Relaxed point defects in ZrCaSb2 (P-3m1)

Each is one defect in a periodic cell, named by the atoms that it adds and removes. Nearby atoms may have rearranged, and its site needn't be the most stable one. Unless it was free, the lattice is the bulk crystal's, which may come from another functional.

One Ca vacancy (Ca11Sb24Zr12), relaxed in r2SCAN:
47
Lattice="8.4004 0 -7.5533 -4.2002 7.275 -7.5533 4.2002 7.275 7.5533" pbc="T T T"
Zr 4.2 7.275 -15.097
Ca 6.278 3.706 -11.333
Ca 0.07 7.26 -11.333
Ca 6.252 10.859 -11.333
Sb 4.209 4.883 -9.233
Sb 2.124 8.463 -9.233
Sb 6.267 8.479 -9.233
Zr 6.3 3.637 -7.553
Zr 2.133 3.655 -7.551
Zr 0 7.275 -7.553
Zr 4.2 7.275 -7.563
Zr 8.369 7.294 -7.551
Zr 2.099 10.875 -7.551
Zr 6.3 10.912 -7.553
Sb 8.391 2.392 -5.874
Sb -2.124 6.087 -5.874
Sb 6.334 13.346 -5.874
Sb 4.201 2.41 -5.846
Sb 6.302 6.046 -5.829
Sb 2.084 6.069 -5.829
Sb -0.013 9.707 -5.846
Sb 4.214 9.71 -5.829
Sb 8.413 9.708 -5.846
Ca 2.1 3.637 -3.777
Ca 6.322 3.569 -3.773
Ca -0.07 7.29 -3.773
Ca 4.2 7.275 -3.77
Ca 8.4 7.275 -3.777
Ca 2.1 10.912 -3.777
Ca 6.349 10.966 -3.773
Sb 2.116 1.206 -1.724
Sb 4.205 4.84 -1.696
Sb 8.388 4.842 -1.707
Sb -0.001 4.865 -1.707
Sb 2.089 8.488 -1.696
Sb 6.307 8.497 -1.696
Sb 10.498 8.504 -1.724
Sb -0.014 12.115 -1.724
Sb 4.213 12.118 -1.707
Zr 2.068 3.62 -0.002
Zr 4.2 7.275 0
Zr 8.432 7.256 -0.002
Zr 2.101 10.95 -0.002
Sb 2.094 6.053 1.696
Sb 6.312 6.062 1.696
Sb 4.195 9.71 1.696
Ca 4.2 7.275 3.77

One Zr vacancy (Ca12Sb24Zr11), relaxed in r2SCAN:
47
Lattice="8.4004 0 -7.5533 -4.2002 7.275 -7.5533 4.2002 7.275 7.5533" pbc="T T T"
Ca 4.2 7.275 -11.441
Sb 4.187 4.866 -9.263
Sb 2.121 8.491 -9.263
Sb 6.293 8.468 -9.263
Zr 2.1 3.637 -7.553
Zr 6.318 3.608 -7.556
Zr -0.034 7.275 -7.556
Zr 4.2 7.275 -7.565
Zr 6.317 10.942 -7.556
Sb 4.188 2.431 -5.853
Sb 8.401 2.487 -5.883
Sb -2.046 6.031 -5.883
Sb 2.113 6.055 -5.856
Sb 6.301 6.077 -5.856
Sb 0.011 9.707 -5.853
Sb 4.187 9.693 -5.856
Sb 8.401 9.687 -5.853
Sb 6.246 13.307 -5.883
Ca 4.2 0 -3.777
Ca -2.1 3.637 -3.777
Ca 2.097 3.633 -3.765
Ca 6.303 3.632 -3.788
Ca -0.006 7.276 -3.788
Ca 4.2 7.275 -3.777
Ca 8.406 7.274 -3.765
Ca 2.098 10.918 -3.765
Ca 6.304 10.917 -3.788
Sb 2.154 1.243 -1.67
Sb 8.39 4.843 -1.701
Sb -0.001 4.863 -1.701
Sb 4.213 4.857 -1.697
Sb 2.1 8.473 -1.697
Sb 6.288 8.495 -1.697
Sb 10.447 8.519 -1.67
Sb 0 12.063 -1.67
Sb 4.212 12.119 -1.701
Zr 2.083 3.608 0.003
Zr 6.3 3.637 0
Zr 0 7.275 0
Zr 4.2 7.275 0.012
Zr 8.435 7.275 0.003
Zr 2.083 10.942 0.003
Sb 2.107 6.082 1.709
Sb 6.28 6.059 1.709
Sb 4.213 9.684 1.709
Ca 2.1 3.637 3.777
Ca 4.2 7.275 3.887

One Sb vacancy (Ca12Sb23Zr12, net moment 1.3 μB), relaxed in r2SCAN:
47
Lattice="8.4004 0 -7.5533 -4.2002 7.275 -7.5533 4.2002 7.275 7.5533" pbc="T T T"
Ca 4.191 7.271 -11.351
Sb 4.133 4.888 -9.311
Sb 2.105 8.499 -9.289
Sb 6.288 8.486 -9.289
Zr 6.09 3.763 -7.653
Zr -0.033 7.296 -7.564
Zr 4.151 7.314 -7.556
Zr 2.158 10.935 -7.556
Zr 6.291 10.851 -7.556
Sb 4.227 2.44 -5.852
Sb 6.307 6.04 -5.852
Sb -2.127 6.078 -5.852
Sb 2.079 6.077 -5.852
Sb -0.023 9.705 -5.852
Sb 8.398 9.675 -5.852
Sb 6.317 13.355 -5.852
Sb 4.2 9.7 -5.84
Ca 4.179 0.024 -3.77
Ca 2.105 3.643 -3.791
Ca 6.301 3.647 -3.797
Ca -0.01 7.245 -3.77
Ca 4.207 7.293 -3.795
Ca 8.432 7.281 -3.77
Ca 2.112 10.898 -3.795
Ca 6.281 10.909 -3.795
Sb 4.267 4.889 -1.758
Sb 0.001 12.048 -1.758
Sb 8.408 4.84 -1.736
Sb 2.098 8.476 -1.718
Sb 6.311 8.491 -1.718
Sb 4.191 12.133 -1.718
Sb 2.037 1.248 -1.65
Sb 0.001 4.778 -1.65
Sb 10.562 8.524 -1.65
Zr 2.314 3.756 -0.1
Zr -0.004 14.305 -0.1
Zr -0.002 7.236 -0.011
Zr 4.252 7.32 -0.004
Zr 8.435 7.293 -0.011
Zr 2.114 10.845 -0.004
Zr 6.235 10.934 -0.004
Sb 2.1 6.032 1.702
Sb 6.323 6.073 1.702
Sb 4.2 9.7 1.73
Ca 2.108 3.632 3.756
Ca 4.203 7.268 3.763
Ca 2.093 10.913 3.763
